Relaxed structures: Fm-3m NaBr(100) on Amm2 BaTiO3(100)

5 cells of NaBr(100) on 5 of BaTiO3(100), with [03-1] along [031]; the film is strained by −3.5% and −3.8% in the plane and +1.5% along its normal. The learned potential PET-MAD placed the film on the substrate, for up to three pairs of terminations. DFT then relaxed up to 6 Å on each side of the interface, with the rest of the substrate held and the rest of the film rigid, and the same atoms of each slab alone.

The interface (25 Ba, 35 Br, 35 Na, 75 O and 25 Ti atoms), relaxed in r2SCAN+rVV10:
195
Lattice="-8.0162 4.0134 0 -4.0345 -8.0268 0 0 0 51.84" pbc="T T F"
O -5.98 -5.962 6.596
Ba -8.033 -4.016 6.643
Ba -4.02 -4.016 6.643
O -9.983 -1.949 6.596
O -5.97 -1.949 6.596
O -1.956 -1.949 6.596
Ba -8.022 -0.002 6.643
Ba -4.009 -0.002 6.643
O -5.959 2.065 6.596
Ba -8.012 4.011 6.643
Ti -6.064 -6.054 8.488
O -7.977 -5.98 8.502
O -3.964 -5.98 8.502
O -10.003 -3.945 8.502
O -5.99 -3.945 8.502
Ti -10.067 -2.04 8.488
O -7.966 -1.967 8.502
Ti -6.053 -2.04 8.488
O -3.953 -1.967 8.502
Ti -2.04 -2.04 8.488
O -9.992 0.068 8.502
O -5.979 0.068 8.502
O -1.966 0.068 8.502
O -7.956 2.046 8.502
Ti -6.043 1.973 8.488
O -5.981 -5.965 10.531
Ba -12.045 -4.01 10.539
Ba -8.031 -4.01 10.539
Ba -4.018 -4.01 10.539
O -9.984 -1.951 10.531
O -5.971 -1.951 10.531
O -1.958 -1.951 10.531
Ba -8.021 0.003 10.539
Ba -4.007 0.003 10.539
O -5.96 2.062 10.531
Ti -6.077 -6.061 12.501
O -7.961 -5.971 12.501
O -3.948 -5.971 12.501
O -9.995 -3.932 12.501
O -5.982 -3.932 12.501
Ti -10.08 -2.048 12.501
O -7.951 -1.958 12.501
Ti -6.067 -2.048 12.501
O -3.937 -1.958 12.501
Ti -2.054 -2.048 12.501
O -9.985 0.081 12.501
O -5.971 0.081 12.501
O -1.958 0.081 12.501
Ti -6.056 1.965 12.501
O -7.94 2.055 12.501
O -5.981 -5.965 14.487
Ba -12.045 -4.008 14.487
Ba -8.032 -4.008 14.487
Ba -4.019 -4.008 14.487
O -9.984 -1.952 14.487
O -5.97 -1.952 14.487
O -1.957 -1.952 14.487
Ba -8.022 0.005 14.487
Ba -4.008 0.005 14.487
O -5.96 2.062 14.487
Ti -6.077 -6.061 16.473
O -7.961 -5.971 16.473
O -3.948 -5.971 16.473
O -9.995 -3.932 16.473
O -5.982 -3.932 16.473
Ti -10.08 -2.048 16.473
O -7.951 -1.958 16.473
Ti -6.067 -2.048 16.473
O -3.937 -1.958 16.473
Ti -2.054 -2.048 16.473
O -9.985 0.081 16.473
O -5.971 0.081 16.473
O -1.958 0.081 16.473
Ti -6.056 1.965 16.473
O -7.94 2.055 16.473
O -5.981 -5.965 18.458
Ba -12.045 -4.008 18.458
Ba -8.032 -4.008 18.458
Ba -4.019 -4.008 18.458
O -9.984 -1.952 18.458
O -5.97 -1.952 18.458
O -1.957 -1.952 18.458
Ba -8.022 0.005 18.458
Ba -4.008 0.005 18.458
O -5.96 2.062 18.458
Ti -6.092 -6.09 20.447
O -7.95 -5.968 20.447
O -3.948 -5.975 20.425
O -9.986 -3.934 20.426
O -1.972 -3.902 20.432
Ti -10.107 -2.078 20.396
Ti -2.087 -2.054 20.434
Ti -6.077 -2.048 20.43
O -7.923 -1.946 20.431
O -3.93 -1.937 20.443
O -5.951 0.099 20.437
O -1.959 0.09 20.442
Ti -6.053 1.95 20.426
O -5.973 -3.907 20.458
O -7.912 2.063 20.452
O -9.963 -1.948 22.317
Ba -7.996 0.034 22.434
O -5.987 -5.99 22.457
Ba -7.997 -4.056 22.498
Ba -4.055 -3.975 22.481
O -5.94 -1.879 22.461
O -1.985 -1.926 22.456
Ba -0.021 -0.008 22.478
O -5.933 2.034 22.477
Ba -3.996 0.02 22.637
Ti -10.072 -2.057 24.142
O -3.861 -5.935 24.268
O -9.963 -3.883 24.278
Ti -2.047 -2.177 24.348
Ti -6.181 -2.032 24.343
O -7.985 -1.916 24.271
O -9.955 0.035 24.259
Ti -5.997 -6.09 24.395
O -5.945 -3.797 24.41
Ti -6.138 2.023 24.364
O -7.938 2.087 24.394
O -1.85 0.143 24.546
O -7.795 -5.877 24.573
O -3.831 -1.971 24.557
O -5.987 0.198 24.578
Na -7.719 -5.179 26.994
Na -4.298 -2.715 26.988
Na -1.202 -0.256 26.995
Br -4.918 -5.53 27.14
Na -6.733 0.363 27.133
Br -1.545 -3.065 27.204
Br -7.127 -2.365 27.245
Br -6.415 3.175 27.191
Na -10.027 -1.944 27.527
Br -3.966 0.054 27.462
Na -4.868 -5.552 30.242
Br -7.649 -5.133 30.217
Br -4.377 -2.784 30.211
Br -1.151 -0.314 30.214
Br -6.83 0.434 30.231
Na -10.433 -4.803 30.251
Na -1.59 -3.098 30.254
Na -7.166 -2.361 30.26
Br -10.027 -1.944 30.279
Na -3.987 0.054 30.276
Br -4.812 -5.56 33.234
Na -7.621 -5.158 33.234
Br -10.429 -4.757 33.234
Br -1.595 -3.152 33.234
Na -4.404 -2.75 33.234
Br -7.212 -2.349 33.234
Na -10.02 -1.948 33.234
Na -1.187 -0.342 33.234
Br -3.995 0.059 33.234
Na -6.803 0.46 33.234
Na -4.812 -5.56 36.223
Br -7.621 -5.158 36.223
Na -10.429 -4.757 36.223
Na -1.595 -3.152 36.223
Br -4.404 -2.75 36.223
Na -7.212 -2.349 36.223
Br -10.02 -1.948 36.223
Br -1.187 -0.342 36.223
Na -3.995 0.059 36.223
Br -6.803 0.46 36.223
Br -4.812 -5.56 39.212
Na -7.621 -5.158 39.212
Br -10.429 -4.757 39.212
Br -1.595 -3.152 39.212
Na -4.404 -2.75 39.212
Br -7.212 -2.349 39.212
Na -10.02 -1.948 39.212
Na -1.187 -0.342 39.212
Br -3.995 0.059 39.212
Na -6.803 0.46 39.212
Na -4.802 -5.557 42.222
Br -7.613 -5.158 42.18
Na -10.419 -4.754 42.222
Na -1.585 -3.149 42.222
Br -4.396 -2.75 42.18
Na -7.202 -2.346 42.222
Br -10.013 -1.948 42.18
Br -1.179 -0.342 42.18
Na -3.985 0.062 42.222
Br -6.796 0.46 42.18
Na -7.613 -5.158 45.111
Na -4.396 -2.75 45.111
Na -10.013 -1.948 45.111
Na -1.179 -0.342 45.111
Na -6.796 0.461 45.111
Br -4.805 -5.561 45.268
Br -10.421 -4.759 45.268
Br -1.588 -3.153 45.268
Br -7.204 -2.351 45.268
Br -3.987 0.057 45.268

The strained slab of Fm-3m NaBr(100) alone (35 Br and 35 Na atoms), relaxed in r2SCAN+rVV10:
70
Lattice="-8.0162 4.0134 0 -4.0345 -8.0268 0 0 0 32" pbc="T T F"
Br -4.816 -5.559 6.96
Br -10.431 -4.758 6.957
Br -1.598 -3.151 6.958
Br -7.217 -2.348 6.958
Br -3.997 0.059 6.961
Na -7.625 -5.157 7.121
Na -4.407 -2.748 7.124
Na -10.025 -1.946 7.121
Na -1.19 -0.34 7.121
Na -6.805 0.462 7.122
Na -4.82 -5.557 9.997
Br -7.627 -5.158 10.042
Na -10.435 -4.757 9.99
Na -1.603 -3.15 9.985
Br -4.413 -2.749 10.041
Na -7.218 -2.349 9.996
Br -10.029 -1.948 10.042
Br -1.194 -0.344 10.04
Na -4.001 0.06 9.993
Br -6.811 0.461 10.044
Br -4.825 -5.559 13.008
Na -7.633 -5.157 13.008
Br -10.442 -4.756 13.008
Br -1.608 -3.151 13.008
Na -4.416 -2.749 13.008
Br -7.225 -2.348 13.008
Na -10.033 -1.947 13.008
Na -1.199 -0.341 13.008
Br -4.008 0.06 13.008
Na -6.816 0.461 13.008
Na -4.825 -5.559 15.997
Br -7.633 -5.157 15.997
Na -10.442 -4.756 15.997
Na -1.608 -3.151 15.997
Br -4.416 -2.749 15.997
Na -7.225 -2.348 15.997
Br -10.033 -1.947 15.997
Br -1.199 -0.341 15.997
Na -4.008 0.06 15.997
Br -6.816 0.461 15.997
Br -4.825 -5.559 18.986
Na -7.633 -5.157 18.986
Br -10.442 -4.756 18.986
Br -1.608 -3.151 18.986
Na -4.416 -2.749 18.986
Br -7.225 -2.348 18.986
Na -10.033 -1.947 18.986
Na -1.199 -0.341 18.986
Br -4.008 0.06 18.986
Na -6.816 0.461 18.986
Na -4.815 -5.556 21.996
Br -7.626 -5.157 21.955
Na -10.432 -4.753 21.996
Na -1.598 -3.148 21.996
Br -4.409 -2.749 21.955
Na -7.215 -2.345 21.996
Br -10.026 -1.947 21.955
Br -1.192 -0.341 21.955
Na -3.998 0.063 21.996
Br -6.809 0.461 21.955
Na -7.626 -5.157 24.886
Na -4.409 -2.749 24.886
Na -10.026 -1.947 24.886
Na -1.192 -0.341 24.886
Na -6.809 0.462 24.886
Br -4.817 -5.56 25.043
Br -10.434 -4.758 25.043
Br -1.6 -3.152 25.043
Br -7.217 -2.35 25.043
Br -4 0.058 25.043

The interface (25 Ba, 35 Br, 35 Na, 75 O and 25 Ti atoms), relaxed in r2SCAN+rVV10:
195
Lattice="-8.0162 4.0134 0 -4.0345 -8.0268 0 0 0 53.76" pbc="T T F"
O -7.891 -5.929 7.236
O -3.878 -5.929 7.236
O -9.95 -3.867 7.237
O -5.936 -3.867 7.237
O -7.881 -1.916 7.236
O -3.867 -1.916 7.236
O -9.939 0.146 7.237
O -5.926 0.146 7.237
O -1.912 0.146 7.237
O -7.87 2.098 7.236
Ti -6.092 -6.077 7.356
Ti -10.095 -2.063 7.356
Ti -6.081 -2.063 7.356
Ti -2.068 -2.063 7.356
Ti -6.071 1.95 7.356
O -5.973 -5.959 9.236
Ba -12.042 -4.007 9.154
Ba -8.029 -4.007 9.154
Ba -4.016 -4.007 9.154
O -9.976 -1.945 9.236
O -5.963 -1.945 9.236
O -1.949 -1.945 9.236
Ba -8.018 0.006 9.154
Ba -4.005 0.006 9.154
O -5.952 2.068 9.236
Ti -6.096 -6.079 11.238
O -7.94 -5.962 11.222
O -3.927 -5.962 11.222
O -9.984 -3.913 11.223
O -5.971 -3.913 11.223
Ti -10.099 -2.066 11.238
Ti -6.086 -2.066 11.238
Ti -2.073 -2.066 11.238
O -7.93 -1.949 11.222
O -3.916 -1.949 11.222
O -9.974 0.1 11.223
O -5.96 0.1 11.223
O -1.947 0.1 11.223
Ti -6.075 1.947 11.238
O -7.919 2.064 11.222
O -5.981 -5.965 13.203
Ba -12.045 -4.008 13.203
Ba -8.032 -4.008 13.203
Ba -4.019 -4.008 13.203
O -9.984 -1.952 13.203
O -5.97 -1.952 13.203
O -1.957 -1.952 13.203
Ba -8.022 0.005 13.203
Ba -4.008 0.005 13.203
O -5.96 2.062 13.203
Ti -6.077 -6.061 15.189
O -7.961 -5.971 15.189
O -3.948 -5.971 15.189
O -9.995 -3.932 15.189
O -5.982 -3.932 15.189
Ti -10.08 -2.048 15.189
O -7.951 -1.958 15.189
Ti -6.067 -2.048 15.189
O -3.937 -1.958 15.189
Ti -2.054 -2.048 15.189
O -9.985 0.081 15.189
O -5.971 0.081 15.189
O -1.958 0.081 15.189
Ti -6.056 1.965 15.189
O -7.94 2.055 15.189
O -5.981 -5.965 17.175
Ba -12.045 -4.008 17.175
Ba -8.032 -4.008 17.175
Ba -4.019 -4.008 17.175
O -9.984 -1.952 17.175
O -5.97 -1.952 17.175
O -1.957 -1.952 17.175
Ba -8.022 0.005 17.175
Ba -4.008 0.005 17.175
O -5.96 2.062 17.175
Ti -6.077 -6.061 19.16
O -7.961 -5.971 19.16
O -3.948 -5.971 19.16
O -9.995 -3.932 19.16
O -5.982 -3.932 19.16
Ti -10.08 -2.048 19.16
O -7.951 -1.958 19.16
Ti -6.067 -2.048 19.16
O -3.937 -1.958 19.16
Ti -2.054 -2.048 19.16
O -9.985 0.081 19.16
O -5.971 0.081 19.16
O -1.958 0.081 19.16
Ti -6.056 1.965 19.16
O -7.94 2.055 19.16
Ba -12.037 -4.007 21.122
Ba -8.033 -4 21.123
Ba -4.014 -4.001 21.122
O -9.994 -1.955 21.129
O -5.968 -1.962 21.128
O -1.959 -1.942 21.128
Ba -8.018 0.006 21.114
Ba -4.009 0.003 21.122
O -5.95 2.064 21.128
O -5.987 -5.971 21.177
O -7.964 -1.971 23.135
O -3.95 -1.963 23.149
O -9.995 0.062 23.133
O -5.974 0.067 23.134
O -7.959 2.051 23.132
O -7.96 -5.972 23.187
Ti -6.054 -6.037 23.165
O -3.974 -5.977 23.186
O -5.982 -3.958 23.186
O -10.004 -3.947 23.15
Ti -10.056 -2.027 23.177
Ti -6.053 -2.023 23.177
Ti -2.032 -2.045 23.172
O -1.962 0.084 23.187
Ti -6.051 1.98 23.171
Ba -12.037 -4.005 25.022
Ba -8.049 -4.015 25.023
Ba -4.019 -3.989 25.024
O -1.949 -1.982 25.049
O -9.951 -1.946 25.048
O -5.973 -1.919 25.048
Ba -8.014 0.008 25.023
Ba -3.995 -0.001 25.018
O -5.99 2.057 25.049
O -5.983 -5.967 25.195
Na -5.971 -5.962 27.487
Br -3.195 -6.346 28.381
Br -8.716 -5.554 28.396
Br -5.55 -3.19 28.388
Br -2.321 -0.687 28.386
Br -7.942 0.071 28.512
Na -2.728 -3.501 28.646
Na -8.392 -2.73 28.657
Na -5.143 -0.373 28.669
Na -7.492 2.873 28.661
Na -3.188 -6.329 31.439
Na -5.557 -3.185 31.444
Na -2.305 -0.681 31.445
Br -5.949 -5.947 31.541
Na -8.709 -5.561 31.451
Br -2.725 -3.509 31.514
Br -8.376 -2.728 31.519
Br -5.137 -0.356 31.523
Na -7.94 0.075 31.548
Br -7.502 2.878 31.521
Na -5.947 -5.945 34.495
Br -8.756 -5.544 34.495
Na -2.73 -3.537 34.495
Br -5.539 -3.136 34.495
Na -8.347 -2.734 34.495
Br -11.155 -2.333 34.495
Br -2.322 -0.728 34.495
Na -5.13 -0.326 34.495
Br -7.938 0.075 34.495
Na -7.53 2.884 34.495
Br -5.947 -5.945 37.484
Na -8.756 -5.544 37.484
Br -2.73 -3.537 37.484
Na -5.539 -3.136 37.484
Br -8.347 -2.734 37.484
Na -11.155 -2.333 37.484
Na -2.322 -0.728 37.484
Br -5.13 -0.326 37.484
Na -7.938 0.075 37.484
Br -7.53 2.884 37.484
Na -5.947 -5.945 40.473
Br -8.756 -5.544 40.473
Na -2.73 -3.537 40.473
Br -5.539 -3.136 40.473
Na -8.347 -2.734 40.473
Br -11.155 -2.333 40.473
Br -2.322 -0.728 40.473
Na -5.13 -0.326 40.473
Br -7.938 0.075 40.473
Na -7.53 2.884 40.473
Br -5.94 -5.945 43.442
Br -2.723 -3.537 43.442
Br -8.34 -2.734 43.442
Br -5.123 -0.326 43.442
Br -7.522 2.884 43.442
Na -8.746 -5.541 43.483
Na -5.529 -3.133 43.483
Na -11.145 -2.33 43.483
Na -2.312 -0.725 43.483
Na -7.928 0.078 43.483
Na -5.94 -5.945 46.373
Na -2.723 -3.537 46.373
Na -8.339 -2.734 46.373
Na -5.123 -0.326 46.373
Na -7.522 2.885 46.373
Br -8.748 -5.545 46.53
Br -5.531 -3.137 46.53
Br -11.148 -2.335 46.53
Br -2.314 -0.729 46.53
Br -7.931 0.073 46.53
